Relaxed point defects in HfAg2Tl2Te4 (P42/mcm)

Each is one defect in a periodic cell, named by the atoms that it adds and removes. Nearby atoms may have rearranged, and its site needn't be the most stable one. Unless it was free, the lattice is the bulk crystal's, which may come from another functional.

One Ag vacancy (Ag15Hf8Te32Tl16), relaxed in r2SCAN+rVV10:
71
Lattice="12.6076 0 0 0 12.6076 0 12.6076 12.6076 14.6552" pbc="T T T"
Tl 1.429 1.482 0.042
Tl 11.178 4.822 0.042
Tl 7.816 1.454 0.051
Tl 4.791 4.849 0.051
Tl 1.444 7.618 0.15
Tl 11.163 11.294 0.15
Te 14.085 4.657 2.002
Te 7.86 4.782 2.009
Te 11.041 7.799 2.034
Te 4.793 7.85 1.956
Te 7.814 11.061 1.956
Te 14.174 11.113 2.034
Te 4.748 14.129 2.009
Te 11.13 14.254 2.002
Ag 3.143 6.26 3.547
Ag 9.465 12.651 3.547
Ag 6.304 3.152 3.664
Hf 12.608 6.226 3.664
Hf 6.304 6.314 3.664
Ag 6.304 9.456 3.664
Ag 12.608 9.456 3.664
Hf 6.304 12.597 3.664
Hf 12.608 12.685 3.664
Ag 9.465 6.26 3.78
Ag 15.75 12.651 3.78
Te 11.13 4.657 5.326
Te 4.748 4.782 5.319
Te 14.174 7.799 5.294
Te 11.041 11.113 5.294
Te 7.86 14.129 5.319
Te 14.085 14.254 5.326
Te 7.814 7.85 5.372
Te 4.793 11.061 5.372
Tl 11.163 7.618 7.177
Tl 14.052 11.294 7.177
Tl 11.178 14.089 7.286
Tl 17.399 14.062 7.277
Tl 14.037 17.429 7.286
Tl 7.816 17.457 7.277
Tl 17.445 7.738 7.368
Tl 7.77 11.173 7.368
Te 11.099 11.068 9.282
Te 17.357 11.084 9.331
Te 14.165 14.14 9.331
Te 20.425 14.151 9.284
Te 11.05 17.379 9.331
Te 17.398 17.368 9.284
Te 20.466 20.435 9.331
Te 14.116 20.451 9.282
Ag 9.459 12.605 10.929
Ag 15.756 18.914 10.929
Ag 12.608 9.456 10.991
Ag 18.911 9.456 10.991
Hf 12.608 12.601 10.991
Hf 18.911 12.618 10.991
Ag 12.608 15.759 10.991
Ag 18.911 15.759 10.991
Hf 12.608 18.918 10.991
Hf 18.911 18.901 10.991
Ag 15.756 12.605 11.053
Ag 22.067 18.914 11.053
Te 14.116 11.068 12.701
Te 20.466 11.084 12.652
Te 11.05 14.14 12.652
Te 17.398 14.151 12.699
Te 14.165 17.379 12.652
Te 20.425 17.368 12.699
Te 17.357 20.435 12.652
Te 11.099 20.451 12.701
Tl 20.378 20.345 14.615
Tl 17.445 23.781 14.615
